Relaxed point defects in Nd2MgZnSb2O2 (P-4m2)

Each is one defect in a periodic cell, named by the atoms that it adds and removes. Nearby atoms may have rearranged, and its site needn't be the most stable one. Unless it was free, the lattice is the bulk crystal's, which may come from another functional.

One O vacancy (Mg8Nd16O15Sb16Zn8, charge +1, atomic moments summing to 0.4 μB), loosely relaxed in r2SCAN:
63
Lattice="-8.4398 -8.4398 0 8.4398 -8.4398 0 0 -8.4398 9.6248" pbc="T T T"
O 0.023 -16.859 0.006
O 0.023 -12.681 0.005
O -2.079 -6.331 0.003
Nd -0.115 -14.77 1.139
Nd -4.216 -10.556 1.087
Nd -0.001 -10.543 1.088
Nd 4.224 -10.545 1.086
Nd -4.09 -6.33 1.142
Nd 0.023 -6.331 1.096
Nd 4.207 -6.331 1.092
Nd -0.001 -2.117 1.089
Sb 2.123 -16.84 2.939
Sb 2.122 -12.701 2.939
Sb -2.149 -16.864 3.04
Sb -6.321 -12.659 3.036
Sb -2.151 -12.678 3.039
Sb 6.365 -12.665 3.03
Sb -2.073 -8.438 3.03
Sb 2.119 -8.443 3.036
Zn 0.005 -16.843 4.74
Zn 0.004 -12.697 4.737
Mg 2.111 -18.938 4.766
Mg -6.329 -14.771 4.825
Mg 2.117 -14.771 4.801
Zn -8.402 -12.655 4.843
Zn 4.227 -12.692 4.757
Mg -2.113 -10.553 4.815
Mg 2.111 -10.604 4.768
Mg 6.328 -10.548 4.814
Zn -4.212 -8.409 4.755
Zn 0.038 -8.446 4.845
Zn -4.25 -16.881 4.864
Mg -2.175 -14.77 4.876
Zn -4.251 -12.661 4.865
Mg -2.052 -6.331 4.855
Sb 0.011 -18.962 6.591
Sb -0.001 -14.77 6.583
Sb 4.231 -14.771 6.589
Sb 0.01 -10.581 6.591
Sb 4.21 -10.583 6.598
Sb -4.231 -10.517 6.598
Sb -4.273 -14.771 6.707
Sb 0.045 -6.33 6.685
Nd -2.108 -21.096 8.519
Nd 2.115 -20.98 8.467
Nd -6.324 -17 8.467
Nd -2.098 -16.884 8.52
Nd 2.117 -16.863 8.51
Nd 6.332 -16.885 8.519
Nd -2.097 -12.657 8.521
Nd 2.116 -12.677 8.511
O -2.103 -18.99 9.62
O 2.115 -18.965 9.616
O -4.241 -16.858 9.618
O 0.004 -16.878 9.62
O 4.223 -16.88 9.618
O 2.119 -14.771 9.617
O 6.318 -14.77 9.624
O -4.24 -12.683 9.617
O 0.005 -12.662 9.622
O 4.222 -12.661 9.619
O -2.103 -10.551 9.62
O 2.115 -10.575 9.617

One Sb vacancy (Mg8Nd16O16Sb15Zn8, charge +1), loosely relaxed in r2SCAN:
63
Lattice="-8.4398 -8.4398 0 8.4398 -8.4398 0 0 -8.4398 9.6248" pbc="T T T"
O -4.223 -12.652 0.016
O 4.228 -12.64 0.025
O -2.113 -10.568 0.02
O 2.117 -10.563 0.028
O -6.321 -10.539 0.032
O 6.325 -10.536 0.024
O -4.214 -8.462 0.024
O 4.22 -8.452 0.014
Nd -0.003 -14.769 1.056
Nd -4.217 -10.555 1.138
Nd -0.007 -10.566 1.114
Nd 4.22 -10.549 1.139
Nd -4.206 -6.33 1.08
Nd -0.007 -6.335 1.083
Nd 4.207 -6.331 1.077
Nd -0.007 -2.095 1.109
Sb -2.11 -16.846 3.015
Sb 2.1 -16.832 3.009
Sb -6.301 -12.675 3.031
Sb -2.105 -12.692 3.016
Sb 2.099 -12.702 3.008
Sb 6.304 -12.671 3.027
Sb -2.135 -8.428 3.033
Sb 2.144 -8.427 3.034
Zn -0.002 -16.963 4.673
Zn -0.002 -12.586 4.681
Zn 0.004 -8.434 4.747
Zn 0.002 -4.229 4.746
Zn -4.157 -16.855 4.814
Zn 4.157 -16.845 4.799
Zn -4.157 -12.69 4.811
Zn 4.155 -12.701 4.797
Mg -2.139 -10.55 4.797
Mg 2.131 -10.558 4.782
Mg 6.301 -10.556 4.794
Mg -6.307 -10.546 4.782
Mg -6.241 -14.771 4.858
Mg 6.244 -14.771 4.859
Mg -1.669 -14.772 4.972
Mg 1.662 -14.772 4.974
Sb 0.004 -18.906 6.574
Sb -4.009 -14.775 6.594
Sb 4.004 -14.775 6.588
Sb -0.001 -10.642 6.567
Sb 4.213 -10.559 6.597
Sb -4.228 -10.546 6.602
Sb 0.007 -6.332 6.579
Nd -2.127 -21.098 8.535
Nd 2.13 -21.095 8.543
Nd -6.312 -16.894 8.537
Nd 6.319 -16.892 8.531
Nd -2.135 -16.929 8.551
Nd 2.133 -16.934 8.562
Nd -2.135 -12.614 8.553
Nd 2.132 -12.605 8.563
O -0.002 -21.089 9.604
O -0.004 -16.878 9.581
O -6.309 -14.775 9.597
O -2.078 -14.773 9.555
O 2.078 -14.771 9.566
O 6.32 -14.775 9.602
O -0.004 -12.668 9.587
O 0 -8.449 9.606

One Sb vacancy (Mg8Nd16O16Sb15Zn8, charge -1), relaxed in r2SCAN:
63
Lattice="-8.4398 -8.4398 0 8.4398 -8.4398 0 0 -8.4398 9.6248" pbc="T T T"
O -0.004 -12.665 0.002
O -2.116 -10.564 0.009
O 2.113 -10.562 0.009
O -6.324 -10.541 0.008
O 6.322 -10.537 0.009
O -4.2 -8.456 0.003
O 8.435 -8.437 0
O -4.201 -4.208 0.003
Nd 0.004 -14.77 1.104
Nd -4.223 -10.557 1.131
Nd -0.009 -10.577 1.111
Nd 4.214 -10.546 1.13
Nd -4.198 -6.332 1.063
Nd -0.014 -6.332 1.05
Nd 4.199 -6.332 1.051
Nd -0.008 -2.087 1.109
Sb -2.057 -16.877 3.019
Sb 2.069 -16.86 3.003
Sb -6.305 -12.677 2.995
Sb -2.057 -12.67 3.02
Sb 2.069 -12.685 3.001
Sb 6.325 -12.678 2.985
Sb -2.114 -8.425 2.986
Sb 2.133 -8.429 2.999
Zn 4.134 -16.844 4.737
Zn 4.133 -12.701 4.74
Zn 0.005 -8.4 4.741
Zn 0.006 -4.265 4.739
Mg 2.079 -18.995 4.793
Zn -4.127 -16.857 4.762
Mg -6.222 -14.771 4.831
Mg 6.234 -14.771 4.829
Zn -4.126 -12.687 4.759
Mg 2.079 -10.551 4.795
Mg 6.351 -10.571 4.799
Mg -2.088 -10.535 4.8
Zn 0.006 -16.899 5.042
Mg -1.592 -14.772 4.993
Mg 1.599 -14.773 4.989
Zn 0.008 -12.646 5.044
Sb 0.001 -6.333 6.543
Sb -4.005 -14.769 6.569
Sb 4.001 -14.775 6.55
Sb 4.211 -10.567 6.582
Sb -4.231 -10.539 6.579
Sb -0.012 -19.115 6.688
Sb -0.01 -10.43 6.692
Nd -2.118 -21.097 8.536
Nd 2.124 -21.092 8.543
Nd -6.316 -16.89 8.542
Nd -2.127 -16.94 8.51
Nd 2.114 -16.941 8.524
Nd 6.321 -16.884 8.535
Nd -2.127 -12.601 8.511
Nd 2.114 -12.603 8.522
O -2.07 -14.771 9.516
O 2.064 -14.771 9.534
O -0.014 -16.879 9.56
O 4.197 -16.883 9.609
O -6.303 -14.772 9.595
O 6.326 -14.771 9.606
O -0.013 -12.663 9.563
O 4.198 -12.661 9.609

One Nd vacancy (Mg8Nd15O16Sb16Zn8, charge -3), relaxed in r2SCAN:
63
Lattice="-8.4398 -8.4398 0 8.4398 -8.4398 0 0 -8.4398 9.6248" pbc="T T T"
O 4.259 -12.637 0.036
O -6.311 -10.59 0.033
O 6.307 -10.587 0.03
O -2.133 -10.515 0.028
O 2.129 -10.512 0.033
O -4.181 -8.465 0.034
O 4.172 -8.463 0.033
O 4.172 -4.2 0.033
Nd -4.226 -10.554 1.11
Nd -0.009 -10.549 1.097
Nd 4.213 -10.548 1.111
Nd -4.217 -6.332 1.104
Nd -0.006 -6.332 1.079
Nd 4.205 -6.332 1.111
Nd -0.008 -2.113 1.098
Sb -2.138 -16.89 2.965
Sb 2.155 -16.892 2.974
Sb -2.141 -12.654 2.965
Sb 2.152 -12.652 2.974
Sb -6.367 -12.677 3.069
Sb 6.37 -12.678 3.072
Sb -2.07 -8.422 3.074
Sb 2.075 -8.425 3.068
Zn 0.004 -16.896 4.682
Mg -2.085 -14.771 4.716
Mg 2.085 -14.771 4.724
Zn 0.002 -12.647 4.681
Zn -4.189 -12.65 4.786
Zn 4.2 -12.649 4.794
Mg -2.144 -10.579 4.815
Mg 2.138 -10.573 4.814
Mg -6.303 -10.531 4.815
Mg 6.298 -10.525 4.815
Zn -4.242 -8.454 4.799
Zn 4.254 -8.454 4.787
Zn 0.005 -21.091 4.885
Mg -6.333 -14.773 4.882
Mg 6.34 -14.771 4.885
Zn 0.005 -8.453 4.882
Sb -0.001 -14.773 6.54
Sb -0.005 -18.916 6.569
Sb -4.16 -14.772 6.566
Sb 4.168 -14.77 6.574
Sb -4.226 -10.559 6.648
Sb -0.003 -10.624 6.567
Sb 4.215 -10.542 6.647
Sb 0.004 -6.33 6.686
Nd -2.124 -16.897 8.535
Nd 2.12 -16.897 8.536
Nd -2.125 -12.645 8.535
Nd 2.12 -12.645 8.537
Nd -2.067 -21.161 8.632
Nd 2.061 -21.157 8.632
Nd -6.378 -16.826 8.631
Nd 6.374 -16.822 8.631
O -0.003 -20.854 9.493
O -6.072 -14.772 9.501
O 6.074 -14.772 9.519
O -0.003 -8.689 9.493
O -0.006 -16.87 9.623
O -2.094 -14.771 9.62
O 2.09 -14.771 9.621
O -0.006 -12.672 9.623

One Mg vacancy (Mg7Nd16O16Sb16Zn8, charge -2), relaxed in r2SCAN:
63
Lattice="-8.4398 -8.4398 0 8.4398 -8.4398 0 0 -8.4398 9.6248" pbc="T T T"
O -2.098 -14.768 0.017
O -0.001 -8.436 0.002
O -2.12 -6.327 0.016
O 2.113 -6.328 0.017
O 0 -4.219 0.001
O 4.217 -4.22 -0.001
Nd 0.023 -14.768 1.116
Nd 0.011 -10.556 1.085
Nd 4.203 -10.556 1.084
Nd -4.237 -10.54 1.085
Nd -4.251 -6.328 1.117
Nd -0.011 -6.327 1.091
Nd 4.225 -6.327 1.095
Nd 0.011 -2.099 1.085
Sb -2.094 -16.862 3.038
Sb 2.114 -16.813 2.999
Sb -6.326 -12.673 3.016
Sb -2.093 -12.672 3.039
Sb 2.112 -12.72 2.996
Sb 6.319 -12.672 3.038
Sb -2.119 -8.422 3.037
Sb 2.114 -8.423 3.018
Mg 2.109 -10.595 4.748
Mg -6.331 -10.501 4.746
Mg -2.111 -18.988 4.817
Zn 0.141 -16.743 4.803
Zn 4.085 -16.746 4.806
Mg -6.332 -14.767 4.818
Zn 0.142 -12.794 4.803
Zn 4.084 -12.789 4.802
Zn -4.211 -12.657 4.797
Mg -2.112 -10.547 4.818
Zn -0.002 -8.44 4.798
Zn 4.229 -8.439 4.798
Zn -0.002 -4.216 4.799
Mg -2.054 -14.769 4.886
Mg 6.27 -14.768 4.884
Sb 0.019 -18.985 6.591
Sb -4.233 -14.767 6.61
Sb 0.081 -14.768 6.625
Sb 4.131 -14.766 6.62
Sb 4.2 -10.55 6.591
Sb -4.242 -10.545 6.591
Sb 0.019 -10.55 6.591
Sb 0.008 -6.328 6.61
Nd -2.117 -21.113 8.521
Nd 2.11 -21.09 8.515
Nd -6.33 -16.885 8.515
Nd -2.1 -16.863 8.523
Nd 2.111 -16.851 8.493
Nd 6.323 -16.862 8.521
Nd -2.101 -12.672 8.522
Nd 2.112 -12.684 8.493
O -0.001 -21.1 9.617
O -2.107 -18.988 9.618
O 2.112 -18.977 9.597
O -4.224 -16.874 9.617
O 4.217 -16.875 9.624
O -6.328 -14.768 9.599
O -4.224 -12.661 9.617
O 2.112 -10.558 9.598
O -2.107 -10.547 9.618
O -0.001 -8.435 9.618

One interstitial O atom (Mg8Nd16O17Sb16Zn8, charge -2), relaxed in r2SCAN:
65
Lattice="-8.4398 -8.4398 0 8.4398 -8.4398 0 0 -8.4398 9.6248" pbc="T T T"
O 2.112 -14.77 0.047
O -4.2 -12.68 0.01
O -0.003 -12.642 0.027
O 0.005 -8.413 0.028
O -2.099 -6.318 0.047
O -4.24 -4.246 0.001
O -0.001 -16.86 0.077
O -2.105 -14.768 0.059
O 2.102 -6.323 0.052
O -0.002 -4.19 0.096
Nd 4.169 -10.553 1.016
Nd -4.177 -10.546 1.018
Nd -0.002 -10.536 1.096
Nd -4.207 -6.336 1.104
Nd -0.003 -6.32 1.134
Nd 4.201 -6.332 1.103
Nd 0.001 -2.1 1.107
Nd 0.001 -14.784 1.265
Sb -5.915 -8.613 2.916
Sb 5.925 -8.623 2.92
Sb -6.343 -12.693 3.045
Sb 6.345 -12.683 3.048
Sb -2.114 -12.577 3.025
Sb 2.126 -12.577 3.033
Sb -2.141 -8.398 3.075
Sb 2.152 -8.389 3.066
O 0.002 -15.264 3.594
Zn 0.005 -17.245 3.894
Mg -1.67 -14.893 4.581
Mg 1.673 -14.894 4.583
Zn 0.003 -21.043 4.845
Zn -4.148 -12.707 4.77
Zn 4.161 -12.706 4.788
Mg -6.238 -10.573 4.811
Mg 6.239 -10.575 4.818
Zn 0.006 -8.351 4.765
Mg -6.292 -14.739 4.901
Mg 6.292 -14.74 4.905
Zn 0.003 -12.53 4.905
Mg -2.133 -10.513 4.85
Mg 2.136 -10.512 4.851
Zn -4.217 -16.882 5.013
Zn 4.224 -16.88 5.014
Sb -0.003 -18.753 6.432
Sb -4.075 -14.736 6.579
Sb 4.083 -14.736 6.59
Sb -0.003 -10.39 6.627
Sb -4.201 -10.623 6.684
Sb 4.207 -10.62 6.692
Sb 0.003 -6.267 6.666
Sb 0 -14.533 6.815
Nd -2.062 -16.825 8.489
Nd 2.073 -16.83 8.482
Nd -2.08 -21.134 8.553
Nd 2.083 -21.13 8.555
Nd -6.337 -16.85 8.564
Nd 6.337 -16.843 8.564
Nd -2.075 -12.655 8.554
Nd 2.083 -12.666 8.554
O -6.331 -18.972 9.623
O -2.051 -18.965 9.575
O 2.062 -18.974 9.575
O 6.343 -18.965 9.621
O -4.182 -16.855 9.55
O 4.179 -16.855 9.561

One interstitial Sb atom (Mg8Nd16O16Sb17Zn8, charge +1), relaxed in r2SCAN:
65
Lattice="-8.4398 -8.4398 0 8.4398 -8.4398 0 0 -8.4398 9.6248" pbc="T T T"
O -4.223 -12.582 0.008
O 4.215 -12.587 0.009
O -2.072 -6.26 0.047
O 2.082 -6.261 0.038
O 0.006 -8.365 0.068
O -0.002 -4.145 0.055
Nd -0.006 -14.718 0.919
Nd -0.004 -1.945 0.862
Nd -4.184 -10.474 0.982
Nd 4.181 -10.478 0.994
Nd -4.214 -6.251 1.006
Nd 4.208 -6.246 1.005
Nd 0 -10.503 1.097
Nd 0.001 -6.232 1.122
Sb -2.067 -12.695 2.997
Sb 2.075 -12.698 3.003
Sb -6.413 -12.469 3.102
Sb 6.413 -12.459 3.094
Sb -5.412 -8.361 3.111
Sb 2.153 -8.357 3.129
Sb 5.423 -8.369 3.109
Sb -2.119 -8.347 3.127
Sb 0.012 -16.737 3.361
Zn -0.007 -19.251 3.848
Zn -4.171 -12.595 4.705
Zn 4.181 -12.588 4.707
Zn 0.005 -12.695 4.848
Mg -2.07 -10.595 4.785
Mg 2.077 -10.596 4.793
Mg -2.002 -14.834 4.872
Mg 2 -14.84 4.873
Mg -6.328 -14.637 4.877
Mg 6.339 -14.625 4.868
Mg -2.308 -18.766 5.008
Mg 2.301 -18.762 5.001
Zn 0.003 -8.438 5.009
Zn 0.023 -21.226 5.201
Zn -4.409 -16.796 5.389
Zn 4.425 -16.797 5.384
Sb 0.001 -10.563 6.628
Sb 0 -18.972 6.671
Sb -4.215 -14.535 6.681
Sb 4.224 -14.529 6.67
Sb -4.086 -10.634 6.727
Sb 4.087 -10.624 6.743
Sb 0.001 -6.381 6.727
Sb 0 -14.633 6.775
Nd -6.264 -16.798 8.433
Nd 6.261 -16.801 8.427
Nd -2.102 -21.017 8.517
Nd 2.102 -21.017 8.517
Nd -2.04 -16.779 8.512
Nd 2.047 -16.782 8.507
Nd -2.069 -12.609 8.542
Nd 2.069 -12.609 8.541
O -0.002 -8.336 9.404
O -4.167 -16.794 9.516
O 4.167 -16.796 9.522
O -0.002 -21.006 9.604
O -6.298 -18.869 9.59
O -2.059 -18.903 9.607
O 2.074 -18.903 9.601
O 6.302 -18.866 9.584
O -6.305 -14.725 9.585
O 6.309 -14.731 9.579

One interstitial Sb atom (Mg8Nd16O16Sb17Zn8, charge +3), loosely relaxed in r2SCAN:
65
Lattice="-8.4398 -8.4398 0 8.4398 -8.4398 0 0 -8.4398 9.6248" pbc="T T T"
O -4.215 -12.634 0.021
O 4.222 -12.631 0.026
O -2.09 -10.531 0.042
O 2.101 -10.529 0.04
O -4.21 -8.436 0.023
O 0.003 -8.417 0.046
O 4.21 -8.431 0.02
O -2.07 -6.312 0.001
O 0.001 -4.22 0.018
O -6.326 -10.535 0.058
O 6.335 -10.531 0.054
Nd 0.005 -14.702 0.761
Nd -4.213 -10.539 1.097
Nd 0 -10.522 1.116
Nd 4.206 -10.539 1.095
Nd -4.203 -6.308 1.06
Nd -0.002 -6.315 1.136
Nd 4.2 -6.306 1.065
Nd -0.001 -2.11 1.084
Sb -6.253 -12.63 3.045
Sb 6.256 -12.626 3.041
Sb -2.268 -16.928 3.139
Sb 2.269 -16.938 3.118
Sb -2.165 -8.46 3.06
Sb 2.181 -8.45 3.055
Sb -2.117 -12.71 3.169
Sb 2.115 -12.688 3.163
Sb -0.021 -14.946 3.76
Zn 0.006 -17.709 4.335
Mg 6.333 -14.75 4.803
Mg -6.335 -14.75 4.801
Zn 0.007 -8.387 4.798
Zn 0.004 -4.205 4.759
Zn -4.246 -12.669 4.943
Zn 4.247 -12.668 4.938
Mg -2.094 -10.521 4.891
Mg 2.107 -10.509 4.891
Zn -4.336 -16.906 5.04
Zn 4.346 -16.912 5.027
Mg 2.435 -14.811 5.024
Zn 0.023 -12.395 5.048
Mg -6.193 -10.636 4.958
Mg 6.202 -10.642 4.966
Mg -2.434 -14.801 5.08
Sb 0.006 -18.956 6.625
Sb 0.006 -14.741 6.628
Sb 0.001 -6.279 6.585
Sb -4.156 -10.574 6.744
Sb 4.16 -10.571 6.748
Sb 0.004 -10.393 6.714
Sb -4.378 -14.76 6.804
Sb 4.356 -14.762 6.786
Nd -2.132 -21.031 8.502
Nd 2.133 -21.026 8.508
Nd -6.31 -16.897 8.545
Nd 6.313 -16.889 8.543
Nd -2.104 -16.88 8.577
Nd 2.109 -16.876 8.569
Nd -2.112 -12.614 8.576
Nd 2.12 -12.616 8.571
O -0.002 -20.995 9.551
O 2.086 -14.75 9.618
O -6.28 -14.735 9.59
O 6.295 -14.735 9.575
O -0.001 -8.456 9.619

One interstitial Sb atom (Mg8Nd16O16Sb17Zn8, charge -1), relaxed in r2SCAN:
65
Lattice="-8.4398 -8.4398 0 8.4398 -8.4398 0 0 -8.4398 9.6248" pbc="T T T"
Nd -4.34 -10.529 0.886
Nd -0.078 -10.53 0.879
Nd -4.341 -6.355 0.886
Nd -0.079 -6.354 0.877
Nd -0.094 -14.76 0.992
Nd 4.125 -10.559 0.989
Nd 4.125 -6.323 0.987
Nd -0.093 -2.123 0.992
Sb -6.419 -12.663 2.901
Sb 2.017 -12.661 2.899
Sb 6.231 -12.709 2.881
Sb -2.21 -12.611 2.882
Sb 2.475 -8.441 2.938
Sb 1.542 -16.88 2.962
Sb -2.203 -16.883 3.07
Sb -3.914 -8.442 3.224
Sb -0.501 -8.443 3.233
Zn -4.322 -12.664 4.611
Zn -0.083 -12.669 4.598
Zn 4.117 -12.657 4.608
Zn -0.082 -4.212 4.596
Mg 2.102 -14.8 4.739
Mg -6.335 -10.521 4.739
Mg -2.207 -10.505 4.673
Mg 1.916 -10.513 4.731
Mg -2.208 -6.376 4.672
Mg 1.918 -6.369 4.732
Mg -2.209 -14.676 4.76
Mg 6.231 -10.647 4.76
Zn -4.26 -16.881 5.095
Zn -0.145 -16.88 5.116
Zn 4.908 -16.88 5.791
Zn -0.862 -8.44 5.799
Sb 4.099 -10.657 6.549
Sb -0.079 -19.103 6.554
Sb -4.341 -14.666 6.551
Sb -0.077 -14.659 6.555
Sb 4.12 -14.53 6.643
Sb -4.319 -10.792 6.644
Sb -0.092 -10.8 6.634
Sb -0.091 -6.082 6.634
Nd -2.209 -16.882 8.333
Nd -6.487 -16.881 8.351
Nd 2.075 -16.882 8.369
Nd -2.205 -21.108 8.464
Nd 2.017 -21.101 8.464
Nd 6.239 -16.882 8.508
Nd -2.206 -12.654 8.466
Nd 2.017 -12.662 8.464
O -4.35 -16.882 9.385
O -0.067 -16.883 9.382
O 2.046 -18.963 9.516
O -2.206 -18.922 9.514
O 4.126 -16.881 9.497
O -6.448 -14.809 9.512
O -2.208 -14.842 9.514
O 2.046 -14.801 9.515
O 1.992 -10.514 9.51
O -0.088 -8.441 9.512
O -0.097 -21.096 9.572
O 4.115 -21.101 9.577
O 6.243 -18.992 9.587
O 6.242 -14.771 9.585
O -0.098 -12.666 9.573
O 4.115 -12.662 9.574

One interstitial Sb atom (Mg8Nd16O16Sb17Zn8, charge -3), loosely relaxed in r2SCAN:
65
Lattice="-8.4398 -8.4398 0 8.4398 -8.4398 0 0 -8.4398 9.6248" pbc="T T T"
O -4.271 -12.579 0.031
O -0.028 -12.604 0.005
O 0.056 -4.192 0.038
O 4.223 -12.648 0.052
Nd -0.029 -14.751 0.971
Nd 4.221 -10.47 1.02
Nd -4.24 -10.395 0.994
Nd 0.013 -10.44 0.994
Nd -4.161 -6.368 0.965
Nd 0.063 -6.382 0.994
Nd 4.188 -6.326 1.013
Nd 0.057 -1.992 0.988
Sb 2.096 -16.645 2.311
Sb 6.198 -12.606 2.837
Sb -1.931 -8.407 2.841
Sb 2.26 -8.417 2.79
Sb -2.135 -12.689 2.854
Sb -6.387 -12.622 2.865
Sb 2.028 -12.578 2.903
Sb -1.722 -16.859 3.071
Zn -4.185 -12.839 4.532
Zn -0.173 -4.292 4.488
Zn -0.033 -12.617 4.63
Zn 4.097 -12.518 4.63
Mg -2.272 -10.581 4.629
Zn 4.324 -8.409 4.593
Mg 2.109 -14.758 4.686
Mg 6.152 -14.692 4.655
Mg 6.314 -10.565 4.719
Mg 1.946 -10.359 4.686
Mg 1.973 -6.455 4.653
Sb 2.56 -17.493 4.788
Mg -2.046 -14.74 4.782
Zn -0.031 -16.923 5.334
Mg -6.378 -11.557 5.39
Zn -1.002 -8.42 5.492
Zn 4.878 -16.854 5.756
Sb -4.267 -14.788 6.426
Sb 4.154 -10.476 6.43
Sb -0.085 -10.68 6.54
Sb -0.066 -6.143 6.51
Sb -0.004 -14.551 6.613
Sb 4.205 -14.377 6.635
Sb -0.212 -19.244 6.69
Sb -4.066 -11 6.775
Nd -6.319 -16.831 8.333
Nd -2.067 -16.858 8.37
Nd 2.171 -16.851 8.352
Nd 6.326 -16.856 8.43
Nd -2.156 -21.061 8.54
Nd 2.127 -12.604 8.483
Nd 2.125 -21.086 8.603
Nd -2.045 -12.641 8.588
O -4.173 -16.838 9.341
O 0.065 -16.858 9.397
O 2.133 -10.473 9.43
O 0.002 -8.386 9.385
O 2.141 -18.919 9.533
O 4.229 -16.844 9.5
O -6.312 -14.769 9.468
O -2.04 -14.803 9.527
O 2.146 -14.767 9.502
O -2.116 -18.898 9.566
O 6.356 -18.915 9.619
O 6.288 -14.769 9.572

One interstitial Nd atom (Mg8Nd17O16Sb16Zn8, charge +3), loosely relaxed in r2SCAN:
65
Lattice="-8.4398 -8.4398 0 8.4398 -8.4398 0 0 -8.4398 9.6248" pbc="T T T"
O -4.244 -12.633 0.042
O -2.125 -10.526 0.048
O 2.125 -10.53 0.045
O -4.21 -8.455 0.03
O 4.202 -8.459 0.02
O -0.001 -8.431 0.042
O -2.086 -6.329 0.022
O 2.091 -6.328 0.018
O -0.002 -4.22 0.046
O 4.236 -12.638 0.051
O -6.32 -10.554 0.051
O 6.319 -10.556 0.052
Nd -0.021 -14.746 0.388
Nd -0.003 -10.548 1.083
Nd -4.216 -6.331 1.066
Nd -0.003 -6.327 1.147
Nd 4.205 -6.33 1.053
Nd -0.003 -2.096 1.088
Nd -4.224 -10.542 1.156
Nd 4.216 -10.538 1.155
Sb -2.203 -16.929 3.104
Sb 2.219 -16.934 3.124
Sb -6.329 -12.657 3.054
Sb 6.337 -12.657 3.059
Sb -2.138 -12.642 3.054
Sb 2.161 -12.623 3.074
Sb -2.124 -8.429 3.066
Sb 2.135 -8.43 3.06
Nd 0.036 -14.846 3.378
Mg -6.322 -14.761 4.847
Zn 0.006 -8.416 4.797
Zn 0.006 -4.252 4.821
Mg 2.122 -19.06 4.912
Mg -2.117 -19.044 4.895
Zn -4.309 -16.886 4.945
Mg -2.452 -14.755 4.948
Mg 2.483 -14.751 4.949
Mg 6.33 -14.761 4.859
Zn -4.284 -12.648 4.865
Zn 4.303 -12.629 4.875
Zn 0.007 -12.402 4.9
Mg -2.109 -10.521 4.851
Mg 2.116 -10.504 4.87
Zn 0.004 -17.189 4.959
Zn -4.117 -8.462 4.954
Sb 0.006 -14.79 6.45
Sb 0.008 -6.343 6.633
Sb -0.006 -19.045 6.725
Sb -4.196 -10.586 6.657
Sb 4.216 -10.555 6.659
Sb -0.002 -10.536 6.685
Sb -4.304 -14.752 6.777
Sb 4.315 -14.751 6.782
Nd -2.207 -20.992 8.476
Nd 2.204 -21.001 8.489
Nd -6.252 -16.967 8.483
Nd 6.247 -16.98 8.468
Nd -2.109 -16.882 8.59
Nd 2.107 -16.888 8.583
Nd -2.107 -12.646 8.596
Nd 2.105 -12.64 8.592
O -0.005 -20.976 9.451
O -6.233 -14.768 9.502
O 6.22 -14.768 9.465
O -0.006 -8.541 9.471

One interstitial Nd atom (Mg8Nd17O16Sb16Zn8, charge +1), loosely relaxed in r2SCAN:
65
Lattice="-8.4398 -8.4398 0 8.4398 -8.4398 0 0 -8.4398 9.6248" pbc="T T T"
O -4.245 -12.63 0.002
O -6.327 -10.554 0.026
O 6.324 -10.554 0.022
O -2.114 -10.54 0.023
O 2.112 -10.539 0.024
O 0.001 -8.45 0.05
O -2.082 -6.33 0.015
O 2.092 -6.332 0.007
O -0.001 -4.207 0.051
Nd -0.031 -14.767 0.415
Nd -4.235 -6.333 1.044
Nd 4.215 -6.335 1.039
Nd -0.003 -10.59 1.084
Nd -4.221 -10.544 1.121
Nd 4.215 -10.548 1.121
Nd -0.004 -6.329 1.129
Nd -0.004 -2.06 1.083
Sb -2.244 -16.898 3.03
Sb 2.281 -16.905 3.035
Sb -2.205 -12.659 3.019
Sb 6.328 -12.655 3.039
Sb -6.314 -12.649 3.038
Sb 2.239 -12.644 3.032
Sb -2.106 -8.445 3.046
Sb 2.135 -8.448 3.045
Nd 0.031 -14.826 3.283
Mg -6.327 -14.765 4.815
Mg -6.313 -10.551 4.832
Mg -2.126 -10.557 4.818
Mg 2.134 -10.55 4.828
Mg 6.312 -10.552 4.831
Zn 0.013 -8.439 4.796
Mg -2.096 -6.326 4.825
Zn 0.01 -4.224 4.79
Zn -4.282 -16.884 4.925
Zn -4.272 -12.654 4.885
Zn 4.29 -12.642 4.884
Zn 0.006 -12.507 4.921
Zn -4.133 -8.453 4.911
Zn -0.006 -17.035 4.996
Mg -2.381 -14.764 4.988
Mg 2.396 -14.762 4.995
Sb 0.001 -19.034 6.637
Sb -0.005 -14.761 6.61
Sb 0.002 -10.534 6.619
Sb 0.013 -6.328 6.616
Sb -4.326 -14.761 6.749
Sb 4.333 -14.762 6.75
Sb -4.217 -10.561 6.65
Sb 4.217 -10.551 6.66
Nd -2.201 -21 8.442
Nd -6.251 -16.969 8.444
Nd 6.244 -16.981 8.431
Nd 2.191 -21.009 8.454
Nd -2.087 -16.88 8.564
Nd 2.089 -16.885 8.555
Nd -2.089 -12.656 8.568
Nd 2.091 -12.651 8.563
O -0.008 -20.982 9.416
O 6.221 -14.773 9.434
O -0.007 -8.557 9.407
O -6.248 -14.772 9.468
O -4.206 -16.898 9.604
O 4.195 -16.912 9.612
O -4.207 -12.641 9.616
